Relaxed structures from a DFT study of Nb on Ir's site at the 1/2⟨110⟩ edge dislocation in Ir (Fm-3m)

They can include metastable forms and reference structures, such as a clean host or a free molecule. Learned potentials proposed many of the starting structures, and made any amorphous part.

The defect in the dipole's cell (Ir743Nb), relaxed in PBEsol with the first 506 atoms held:
744
Lattice="42.242 0 0 0.0701 26.5451 2.3458 0 0 9.383" pbc="T T T"
Ir 19.674 1.133 0.743
Ir 2.668 1.22 0.73
Ir 16.853 1.278 0.72
Ir 5.489 1.352 0.706
Ir 8.315 1.439 0.677
Ir 11.181 1.449 0.669
Ir 14.026 1.4 0.69
Ir 28.224 7.383 0.734
Ir 30.926 7.353 0.733
Ir 33.63 7.372 0.733
Ir 36.332 7.435 0.734
Ir 25.526 7.457 0.736
Ir 39.026 7.532 0.736
Ir 22.84 7.565 0.741
Ir 41.702 7.654 0.747
Ir 22.484 0.992 0.763
Ir 42.103 1.085 0.75
Ir 20.177 7.7 0.76
Ir 2.107 7.796 0.775
Ir 17.555 7.863 0.803
Ir 4.707 7.96 0.83
Ir 7.276 8.044 0.896
Ir 9.841 8.022 0.949
Ir 12.414 8.031 0.931
Ir 14.977 8.009 0.867
Ir 6.8 3.602 1.431
Ir 9.733 3.622 1.377
Ir 12.665 3.618 1.392
Ir 23.969 3.109 1.533
Ir 21.181 3.238 1.515
Ir 40.616 3.198 1.523
Ir 1.162 3.329 1.503
Ir 18.383 3.382 1.49
Ir 3.962 3.468 1.474
Ir 15.565 3.534 1.456
Ir 26.924 9.634 1.507
Ir 29.598 9.582 1.502
Ir 32.273 9.576 1.502
Ir 34.949 9.616 1.505
Ir 24.257 9.728 1.515
Ir 37.622 9.698 1.511
Ir 40.283 9.813 1.522
Ir 0.686 9.95 1.541
Ir 21.604 9.854 1.529
Ir 21.813 16.566 1.547
Ir 18.97 10.005 1.554
Ir 3.313 10.1 1.57
Ir 5.931 10.223 1.606
Ir 13.737 10.248 1.623
Ir 16.351 10.158 1.589
Ir 8.541 10.271 1.633
Ir 11.137 10.272 1.638
Ir 0.492 16.664 1.564
Ir 19.172 16.71 1.567
Ir 3.149 16.787 1.577
Ir 16.514 16.827 1.579
Ir 5.818 16.881 1.584
Ir 8.494 16.936 1.588
Ir 11.169 16.945 1.59
Ir 13.844 16.908 1.586
Ir 8.284 5.759 2.011
Ir 11.192 5.761 1.983
Ir 14.15 5.728 2.069
Ir 17.116 5.632 2.23
Ir 5.264 5.703 2.182
Ir 30.916 5.138 2.314
Ir 25.435 5.249 2.306
Ir 28.178 5.171 2.312
Ir 33.652 5.159 2.313
Ir 36.393 5.227 2.308
Ir 39.138 5.327 2.3
Ir 22.684 5.359 2.296
Ir 41.892 5.447 2.288
Ir 19.923 5.49 2.277
Ir 2.424 5.579 2.26
Ir 25.635 11.898 2.285
Ir 22.99 12.017 2.301
Ir 38.904 11.98 2.296
Ir 41.544 12.115 2.315
Ir 20.355 12.164 2.323
Ir 1.937 12.261 2.339
Ir 20.597 18.867 2.339
Ir 21.048 25.434 2.341
Ir 1.424 25.523 2.329
Ir 4.221 25.648 2.309
Ir 18.241 25.573 2.321
Ir 7.017 25.749 2.291
Ir 15.44 25.696 2.301
Ir 9.823 25.798 2.282
Ir 12.638 25.779 2.285
Ir 17.726 12.317 2.352
Ir 4.569 12.395 2.368
Ir 15.094 12.433 2.383
Ir 7.204 12.476 2.398
Ir 9.835 12.503 2.415
Ir 12.462 12.49 2.409
Ir 1.739 18.95 2.353
Ir 17.926 18.993 2.353
Ir 4.428 19.056 2.357
Ir 7.128 19.131 2.358
Ir 15.235 19.091 2.356
Ir 9.832 19.166 2.358
Ir 12.534 19.152 2.358
Ir 6.901 1.404 3.036
Ir 12.611 1.437 3.022
Ir 9.741 1.451 3.015
Ir 21.08 1.062 3.099
Ir 1.263 1.153 3.086
Ir 18.266 1.205 3.077
Ir 4.078 1.289 3.065
Ir 15.44 1.345 3.052
Ir 26.874 7.415 3.08
Ir 29.575 7.362 3.079
Ir 32.278 7.357 3.079
Ir 34.981 7.399 3.079
Ir 24.181 7.507 3.083
Ir 37.68 7.48 3.08
Ir 21.505 7.63 3.094
Ir 40.367 7.59 3.086
Ir 0.788 7.722 3.104
Ir 18.86 7.777 3.123
Ir 3.413 7.877 3.145
Ir 21.742 14.33 3.109
Ir 0.554 14.429 3.126
Ir 19.109 14.479 3.132
Ir 3.196 14.561 3.144
Ir 16.465 14.604 3.149
Ir 19.435 21.139 3.143
Ir 2.979 21.211 3.135
Ir 5.723 21.307 3.128
Ir 13.938 21.339 3.125
Ir 16.682 21.254 3.132
Ir 8.463 21.368 3.123
Ir 11.2 21.38 3.123
Ir 16.264 7.949 3.179
Ir 5.994 8.019 3.209
Ir 13.695 8.034 3.247
Ir 5.849 14.661 3.157
Ir 8.505 14.715 3.168
Ir 11.159 14.723 3.171
Ir 13.813 14.687 3.163
Ir 8.557 8.041 3.273
Ir 11.129 8.018 3.297
Ir 8.262 3.624 3.741
Ir 11.193 3.619 3.722
Ir 19.783 3.308 3.849
Ir 2.56 3.398 3.836
Ir 5.374 3.54 3.803
Ir 16.979 3.456 3.82
Ir 14.134 3.597 3.773
Ir 28.261 9.602 3.85
Ir 30.936 9.573 3.847
Ir 33.611 9.59 3.849
Ir 25.36 3.052 3.886
Ir 39.225 3.137 3.877
Ir 22.576 3.172 3.871
Ir 42.009 3.262 3.859
Ir 25.59 9.676 3.856
Ir 36.286 9.652 3.853
Ir 22.928 9.787 3.867
Ir 38.954 9.752 3.861
Ir 20.285 9.927 3.886
Ir 41.608 9.879 3.876
Ir 2.001 10.024 3.9
Ir 17.659 10.085 3.916
Ir 4.623 10.17 3.934
Ir 20.495 16.641 3.904
Ir 1.818 16.728 3.917
Ir 4.482 16.838 3.927
Ir 17.845 16.773 3.92
Ir 7.156 16.914 3.933
Ir 9.832 16.946 3.935
Ir 12.507 16.933 3.934
Ir 15.18 16.873 3.929
Ir 1.507 23.342 3.911
Ir 20.944 23.258 3.926
Ir 18.154 23.39 3.906
Ir 4.286 23.459 3.897
Ir 7.058 23.548 3.886
Ir 15.374 23.501 3.892
Ir 9.83 23.593 3.882
Ir 12.601 23.575 3.884
Ir 15.043 10.213 3.953
Ir 7.238 10.257 3.968
Ir 9.84 10.274 3.984
Ir 12.435 10.265 3.979
Ir 9.744 5.763 4.33
Ir 6.777 5.737 4.43
Ir 12.648 5.752 4.35
Ir 15.676 5.691 4.517
Ir 24.061 5.301 4.647
Ir 37.765 5.274 4.65
Ir 21.305 5.423 4.634
Ir 40.514 5.385 4.641
Ir 1.031 5.513 4.623
Ir 3.833 5.646 4.58
Ir 18.526 5.561 4.604
Ir 24.311 11.953 4.638
Ir 5.619 25.703 4.646
Ir 14.04 25.745 4.637
Ir 8.418 25.781 4.63
Ir 11.232 25.798 4.628
Ir 29.547 5.148 4.66
Ir 32.284 5.142 4.66
Ir 26.807 5.205 4.655
Ir 35.022 5.188 4.657
Ir 40.225 12.045 4.651
Ir 21.671 12.089 4.657
Ir 0.62 12.187 4.672
Ir 19.04 12.241 4.683
Ir 3.253 12.332 4.699
Ir 5.886 12.443 4.729
Ir 16.41 12.382 4.713
Ir 13.778 12.468 4.744
Ir 19.265 18.933 4.693
Ir 3.081 19.006 4.701
Ir 16.582 19.046 4.701
Ir 5.777 19.098 4.703
Ir 13.885 19.127 4.703
Ir 8.48 19.154 4.704
Ir 11.183 19.165 4.704
Ir 22.454 25.363 4.698
Ir 19.644 25.504 4.677
Ir 42.266 25.457 4.684
Ir 2.823 25.587 4.665
Ir 16.84 25.638 4.656
Ir 8.52 12.495 4.755
Ir 11.148 12.501 4.761
Ir 19.675 1.132 5.434
Ir 42.103 1.085 5.442
Ir 2.668 1.22 5.422
Ir 16.853 1.279 5.411
Ir 5.489 1.353 5.398
Ir 8.315 1.439 5.369
Ir 11.181 1.449 5.36
Ir 14.027 1.4 5.381
Ir 28.224 7.383 5.425
Ir 30.926 7.353 5.424
Ir 33.63 7.372 5.425
Ir 36.332 7.435 5.425
Ir 25.526 7.457 5.427
Ir 39.026 7.532 5.428
Ir 22.84 7.565 5.433
Ir 41.702 7.653 5.439
Ir 23.057 14.252 5.441
Ir 22.484 0.992 5.455
Ir 20.177 7.7 5.451
Ir 2.107 7.796 5.467
Ir 17.555 7.863 5.494
Ir 4.706 7.96 5.521
Ir 20.427 14.406 5.467
Ir 41.478 14.357 5.46
Ir 1.874 14.498 5.481
Ir 17.789 14.546 5.487
Ir 4.521 14.617 5.497
Ir 7.177 14.694 5.509
Ir 9.832 14.725 5.517
Ir 12.485 14.711 5.514
Ir 15.139 14.652 5.502
Ir 20.814 21.075 5.497
Ir 1.604 21.155 5.486
Ir 18.057 21.2 5.483
Ir 4.352 21.263 5.477
Ir 7.094 21.343 5.471
Ir 15.309 21.3 5.474
Ir 9.832 21.38 5.468
Ir 12.568 21.366 5.469
Ir 7.276 8.044 5.588
Ir 9.841 8.022 5.641
Ir 12.414 8.031 5.622
Ir 14.977 8.009 5.559
Ir 15.564 3.534 6.148
Ir 6.8 3.602 6.122
Ir 9.733 3.622 6.068
Ir 12.665 3.618 6.084
Ir 23.969 3.109 6.225
Ir 21.181 3.238 6.207
Ir 40.616 3.198 6.214
Ir 1.162 3.329 6.194
Ir 18.384 3.381 6.181
Ir 3.962 3.468 6.166
Ir 26.924 9.634 6.198
Ir 29.598 9.582 6.194
Ir 32.273 9.576 6.193
Ir 34.949 9.616 6.197
Ir 24.257 9.728 6.206
Ir 37.622 9.698 6.203
Ir 40.283 9.813 6.213
Ir 0.686 9.95 6.232
Ir 21.604 9.854 6.221
Ir 18.97 10.005 6.245
Ir 21.813 16.566 6.238
Ir 2.897 23.403 6.249
Ir 16.763 23.449 6.244
Ir 5.673 23.508 6.236
Ir 13.988 23.544 6.232
Ir 8.444 23.577 6.229
Ir 11.215 23.592 6.228
Ir 3.313 10.1 6.262
Ir 5.931 10.223 6.298
Ir 13.737 10.248 6.314
Ir 16.351 10.158 6.28
Ir 8.541 10.271 6.324
Ir 11.137 10.272 6.33
Ir 0.492 16.664 6.256
Ir 19.172 16.71 6.259
Ir 3.149 16.787 6.269
Ir 16.514 16.827 6.271
Ir 5.818 16.881 6.276
Ir 8.494 16.936 6.28
Ir 11.169 16.945 6.281
Ir 13.844 16.908 6.277
Ir 19.548 23.326 6.261
Ir 8.284 5.759 6.702
Ir 11.192 5.761 6.675
Ir 14.15 5.728 6.76
Ir 17.116 5.632 6.922
Ir 5.264 5.703 6.873
Ir 30.916 5.138 7.006
Ir 25.435 5.249 6.998
Ir 28.178 5.17 7.004
Ir 33.652 5.159 7.005
Ir 36.393 5.227 7
Ir 39.138 5.327 6.992
Ir 22.684 5.359 6.987
Ir 41.892 5.447 6.98
Ir 19.923 5.49 6.968
Ir 2.424 5.579 6.952
Ir 25.635 11.898 6.976
Ir 22.99 12.017 6.993
Ir 38.904 11.98 6.988
Ir 41.544 12.115 7.006
Ir 20.355 12.164 7.015
Ir 1.936 12.261 7.031
Ir 17.726 12.317 7.043
Ir 20.597 18.867 7.031
Ir 1.739 18.95 7.044
Ir 17.926 18.993 7.044
Ir 4.428 19.056 7.048
Ir 7.128 19.131 7.049
Ir 15.235 19.091 7.048
Ir 9.832 19.166 7.05
Ir 12.534 19.152 7.049
Ir 21.048 25.434 7.033
Ir 1.424 25.523 7.02
Ir 4.221 25.648 7.001
Ir 18.241 25.573 7.013
Ir 7.017 25.749 6.983
Ir 15.441 25.696 6.992
Ir 9.823 25.798 6.973
Ir 12.638 25.779 6.977
Ir 4.569 12.395 7.059
Ir 15.094 12.433 7.075
Ir 7.204 12.476 7.089
Ir 9.835 12.503 7.106
Ir 12.462 12.49 7.101
Ir 15.44 1.345 7.743
Ir 6.901 1.405 7.728
Ir 12.611 1.437 7.714
Ir 9.741 1.451 7.706
Ir 21.08 1.062 7.791
Ir 1.264 1.153 7.778
Ir 18.266 1.205 7.769
Ir 4.078 1.289 7.756
Ir 26.874 7.415 7.772
Ir 29.575 7.362 7.77
Ir 32.278 7.357 7.77
Ir 34.981 7.399 7.771
Ir 24.181 7.507 7.775
Ir 37.68 7.48 7.772
Ir 21.505 7.63 7.786
Ir 40.367 7.59 7.777
Ir 0.788 7.722 7.796
Ir 18.86 7.777 7.815
Ir 3.413 7.877 7.837
Ir 21.742 14.33 7.801
Ir 0.554 14.429 7.817
Ir 19.109 14.479 7.824
Ir 3.196 14.561 7.835
Ir 16.465 14.604 7.841
Ir 5.849 14.661 7.849
Ir 19.435 21.139 7.835
Ir 2.979 21.211 7.827
Ir 5.723 21.307 7.819
Ir 13.938 21.339 7.817
Ir 16.682 21.254 7.824
Ir 8.463 21.368 7.815
Ir 11.2 21.38 7.814
Ir 16.264 7.949 7.87
Ir 5.994 8.019 7.9
Ir 13.695 8.034 7.938
Ir 8.505 14.715 7.86
Ir 11.159 14.723 7.863
Ir 13.813 14.687 7.855
Ir 8.558 8.041 7.964
Ir 11.129 8.018 7.988
Ir 8.262 3.625 8.433
Ir 11.194 3.619 8.413
Ir 19.783 3.308 8.541
Ir 2.56 3.398 8.527
Ir 5.374 3.54 8.494
Ir 16.979 3.456 8.511
Ir 14.134 3.597 8.465
Ir 28.261 9.602 8.542
Ir 30.935 9.573 8.539
Ir 33.611 9.59 8.54
Ir 25.59 9.676 8.547
Ir 36.286 9.652 8.545
Ir 25.359 3.052 8.578
Ir 39.225 3.137 8.568
Ir 22.576 3.172 8.562
Ir 42.009 3.262 8.551
Ir 22.928 9.787 8.558
Ir 38.954 9.752 8.553
Ir 20.285 9.927 8.577
Ir 41.608 9.879 8.567
Ir 2.001 10.024 8.591
Ir 17.659 10.085 8.608
Ir 4.623 10.17 8.625
Ir 15.043 10.213 8.644
Ir 20.495 16.641 8.596
Ir 1.818 16.728 8.609
Ir 4.482 16.838 8.619
Ir 17.845 16.773 8.612
Ir 7.156 16.914 8.624
Ir 9.832 16.946 8.627
Ir 12.507 16.933 8.625
Ir 15.18 16.873 8.62
Ir 1.507 23.342 8.603
Ir 20.944 23.258 8.617
Ir 18.154 23.39 8.598
Ir 4.286 23.459 8.588
Ir 7.058 23.548 8.577
Ir 15.374 23.501 8.583
Ir 9.83 23.593 8.574
Ir 12.601 23.575 8.575
Ir 7.238 10.257 8.659
Ir 9.84 10.274 8.675
Ir 12.435 10.265 8.671
Ir 9.744 5.764 9.022
Ir 12.648 5.752 9.041
Ir 6.776 5.737 9.122
Ir 15.676 5.691 9.209
Ir 26.807 5.205 9.347
Ir 35.022 5.188 9.348
Ir 24.061 5.301 9.339
Ir 37.765 5.274 9.342
Ir 21.305 5.423 9.326
Ir 40.515 5.385 9.332
Ir 1.031 5.513 9.315
Ir 3.833 5.646 9.271
Ir 18.526 5.561 9.295
Ir 24.311 11.953 9.33
Ir 40.225 12.045 9.342
Ir 21.671 12.089 9.349
Ir 16.84 25.638 9.348
Ir 5.619 25.703 9.337
Ir 14.04 25.745 9.329
Ir 8.418 25.781 9.322
Ir 11.232 25.798 9.319
Ir 29.547 5.148 9.351
Ir 32.284 5.142 9.352
Ir 0.62 12.187 9.363
Ir 19.04 12.241 9.374
Ir 3.253 12.332 9.39
Ir 5.886 12.443 9.421
Ir 16.41 12.382 9.404
Ir 8.52 12.495 9.446
Ir 13.777 12.468 9.436
Ir 19.265 18.933 9.385
Ir 3.081 19.006 9.393
Ir 16.582 19.046 9.392
Ir 5.777 19.098 9.395
Ir 13.885 19.127 9.395
Ir 8.48 19.154 9.395
Ir 11.183 19.165 9.395
Ir 22.454 25.363 9.389
Ir 19.644 25.504 9.369
Ir 42.266 25.457 9.375
Ir 2.823 25.587 9.356
Ir 11.148 12.501 9.452
Ir 23.057 14.252 10.132
Ir 20.427 14.406 10.159
Ir 41.478 14.357 10.152
Ir 1.874 14.498 10.172
Ir 17.789 14.546 10.179
Ir 4.521 14.617 10.188
Ir 7.177 14.694 10.201
Ir 9.832 14.725 10.209
Ir 12.485 14.711 10.206
Ir 15.139 14.652 10.194
Ir 20.814 21.075 10.189
Ir 1.604 21.155 10.178
Ir 18.057 21.2 10.175
Ir 4.352 21.263 10.168
Ir 7.094 21.343 10.162
Ir 15.309 21.3 10.166
Ir 9.832 21.38 10.16
Ir 12.568 21.366 10.161
Ir 2.897 23.403 10.941
Ir 16.763 23.449 10.936
Ir 5.673 23.508 10.928
Ir 13.988 23.544 10.924
Ir 8.444 23.577 10.92
Ir 11.215 23.592 10.92
Ir 19.548 23.326 10.952
Ir 30.895 0.717 0.805
Ir 33.708 0.745 0.801
Ir 28.086 0.761 0.799
Ir 36.505 0.832 0.785
Ir 25.282 0.863 0.783
Ir 39.306 0.956 0.768
Ir 26.751 2.999 1.545
Ir 35.064 2.985 1.55
Ir 37.832 3.075 1.536
Ir 27.052 16.293 1.479
Ir 29.661 16.251 1.456
Ir 32.251 16.253 1.462
Ir 34.854 16.266 1.475
Ir 24.436 16.41 1.515
Ir 37.473 16.373 1.512
Ir 40.095 16.522 1.544
Ir 29.519 2.938 1.554
Ir 32.291 2.925 1.556
Ir 30.955 18.542 2.129
Ir 25.826 18.548 2.249
Ir 28.392 18.478 2.174
Ir 33.543 18.468 2.19
Ir 36.095 18.517 2.24
Ir 28.288 11.822 2.272
Ir 30.942 11.793 2.266
Ir 33.597 11.809 2.271
Ir 36.253 11.871 2.283
Ir 23.235 18.714 2.307
Ir 38.678 18.678 2.305
Ir 41.314 18.821 2.338
Ir 40.867 25.392 2.347
Ir 29.486 25.094 2.415
Ir 32.395 25.073 2.426
Ir 26.685 25.156 2.39
Ir 35.26 25.153 2.392
Ir 23.858 25.293 2.364
Ir 38.053 25.254 2.366
Ir 29.635 14.022 3.027
Ir 32.261 14.016 3.025
Ir 34.895 14.05 3.046
Ir 27.003 14.072 3.049
Ir 32.306 0.716 3.15
Ir 26.682 0.808 3.14
Ir 35.108 0.783 3.142
Ir 23.884 0.926 3.12
Ir 37.905 0.892 3.124
Ir 40.703 1.02 3.105
Ir 37.529 14.145 3.076
Ir 24.371 14.18 3.08
Ir 40.161 14.285 3.103
Ir 0.231 21.094 3.145
Ir 29.488 0.737 3.154
Ir 36.939 20.83 3.195
Ir 25.016 20.868 3.226
Ir 22.197 21.005 3.163
Ir 39.718 20.967 3.169
Ir 27.985 20.78 3.37
Ir 30.951 20.764 3.476
Ir 33.812 20.758 3.459
Ir 30.956 16.244 3.804
Ir 33.549 16.231 3.82
Ir 25.744 16.34 3.843
Ir 28.357 16.262 3.81
Ir 36.164 16.311 3.839
Ir 30.908 2.925 3.899
Ir 28.133 2.965 3.898
Ir 33.676 2.95 3.897
Ir 36.448 3.027 3.89
Ir 38.781 16.449 3.875
Ir 23.126 16.488 3.878
Ir 41.412 16.595 3.901
Ir 40.968 23.217 3.929
Ir 29.467 22.898 4.029
Ir 35.346 22.92 3.975
Ir 26.568 22.966 3.987
Ir 23.739 23.114 3.952
Ir 38.17 23.081 3.954
Ir 32.396 22.902 4.076
Ir 29.672 18.493 4.487
Ir 32.246 18.496 4.488
Ir 34.804 18.472 4.546
Ir 29.615 11.801 4.613
Ir 32.269 11.795 4.612
Ir 34.926 11.833 4.622
Ir 26.961 11.854 4.624
Ir 37.58 11.92 4.635
Ir 27.11 18.496 4.559
Ir 24.535 18.626 4.625
Ir 37.372 18.599 4.627
Ir 21.922 18.795 4.672
Ir 39.989 18.751 4.671
Ir 0.4 18.888 4.693
Ir 33.831 25.08 4.744
Ir 25.273 25.22 4.719
Ir 36.641 25.183 4.726
Ir 39.464 25.325 4.701
Ir 28.102 25.108 4.755
Ir 30.936 25.068 4.761
Ir 28.319 14.041 5.38
Ir 30.948 14.013 5.369
Ir 33.577 14.024 5.381
Ir 25.687 14.118 5.411
Ir 36.212 14.09 5.406
Ir 38.845 14.213 5.435
Ir 30.902 0.716 5.498
Ir 33.707 0.743 5.493
Ir 28.084 0.764 5.494
Ir 36.504 0.831 5.477
Ir 25.283 0.864 5.476
Ir 39.303 0.956 5.46
Ir 23.598 20.934 5.528
Ir 38.322 20.902 5.537
Ir 41.098 21.031 5.497
Ir 35.55 20.766 5.596
Ir 26.505 20.82 5.653
Ir 29.402 20.761 5.774
Ir 32.356 20.759 5.811
Ir 29.656 16.25 6.15
Ir 29.522 2.936 6.244
Ir 32.292 2.93 6.246
Ir 26.747 3.005 6.238
Ir 35.061 2.983 6.24
Ir 37.835 3.079 6.229
Ir 32.25 16.239 6.153
Ir 27.051 16.29 6.17
Ir 34.857 16.27 6.17
Ir 24.436 16.409 6.207
Ir 37.472 16.374 6.204
Ir 40.095 16.523 6.235
Ir 25.149 23.037 6.311
Ir 36.763 23.013 6.324
Ir 39.571 23.148 6.286
Ir 22.34 23.188 6.283
Ir 0.119 23.281 6.265
Ir 28.008 22.931 6.373
Ir 30.902 22.888 6.409
Ir 33.933 22.858 6.358
Ir 30.954 18.501 6.815
Ir 33.526 18.469 6.849
Ir 25.825 18.548 6.938
Ir 28.388 18.476 6.876
Ir 36.089 18.513 6.942
Ir 28.289 11.824 6.964
Ir 30.942 11.793 6.956
Ir 33.597 11.809 6.962
Ir 36.253 11.873 6.974
Ir 23.236 18.716 6.998
Ir 38.678 18.673 6.996
Ir 41.312 18.822 7.031
Ir 40.865 25.391 7.038
Ir 29.521 25.082 7.116
Ir 32.397 25.071 7.076
Ir 35.223 25.122 7.087
Ir 26.682 25.162 7.082
Ir 23.865 25.29 7.054
Ir 38.061 25.259 7.06
Ir 29.634 14.023 7.719
Ir 32.263 14.013 7.718
Ir 34.896 14.05 7.738
Ir 27.003 14.072 7.741
Ir 29.493 0.731 7.838
Ir 32.304 0.721 7.844
Ir 26.683 0.808 7.83
Ir 35.105 0.783 7.828
Ir 23.884 0.926 7.81
Ir 37.905 0.892 7.813
Ir 40.703 1.02 7.796
Ir 37.53 14.145 7.767
Ir 24.371 14.18 7.772
Ir 40.161 14.285 7.795
Ir 0.232 21.094 7.835
Ir 36.868 20.836 7.931
Ir 24.999 20.865 7.9
Ir 22.197 21.006 7.856
Ir 39.715 20.963 7.853
Ir 30.905 20.746 8.137
Ir 33.905 20.747 8.077
Ir 28.019 20.783 8.1
Ir 30.952 16.225 8.498
Ir 33.553 16.242 8.505
Ir 25.744 16.342 8.534
Ir 28.355 16.261 8.504
Ir 36.164 16.311 8.534
Ir 30.906 2.925 8.591
Ir 33.677 2.95 8.591
Ir 28.134 2.965 8.587
Ir 36.448 3.028 8.58
Ir 38.783 16.447 8.566
Ir 23.126 16.489 8.569
Ir 41.413 16.594 8.592
Ir 23.74 23.115 8.642
Ir 38.171 23.074 8.646
Ir 40.966 23.215 8.62
Ir 32.415 22.865 8.731
Ir 35.321 22.927 8.696
Ir 26.559 22.963 8.678
Ir 29.499 22.901 8.767
Ir 32.244 18.514 9.132
Ir 29.677 18.482 9.188
Ir 29.615 11.801 9.305
Ir 32.269 11.795 9.305
Ir 34.925 11.836 9.314
Ir 26.961 11.855 9.316
Ir 37.58 11.92 9.326
Ir 27.112 18.496 9.25
Ir 34.804 18.473 9.254
Ir 24.538 18.631 9.318
Ir 37.379 18.591 9.315
Ir 21.922 18.794 9.363
Ir 39.989 18.752 9.363
Ir 0.403 18.887 9.384
Ir 28.096 25.105 9.441
Ir 33.806 25.079 9.445
Ir 25.273 25.22 9.414
Ir 36.642 25.185 9.413
Ir 39.462 25.323 9.395
Ir 30.969 25.063 9.457
Ir 28.319 14.04 10.073
Ir 30.949 14.015 10.063
Ir 33.577 14.03 10.072
Ir 25.687 14.119 10.102
Ir 36.214 14.087 10.098
Ir 38.846 14.213 10.127
Ir 23.594 20.937 10.223
Ir 38.344 20.894 10.213
Ir 41.099 21.031 10.19
Ir 26.414 20.806 10.306
Ir 35.379 20.793 10.372
Nb 32.411 20.72 10.483
Ir 29.503 20.758 10.482
Ir 27.987 22.898 11.046
Ir 25.144 23.044 11.008
Ir 36.763 22.997 11.002
Ir 39.571 23.15 10.978
Ir 22.34 23.188 10.974
Ir 0.118 23.281 10.956
Ir 30.993 22.889 11.097
Ir 33.858 22.889 11.074
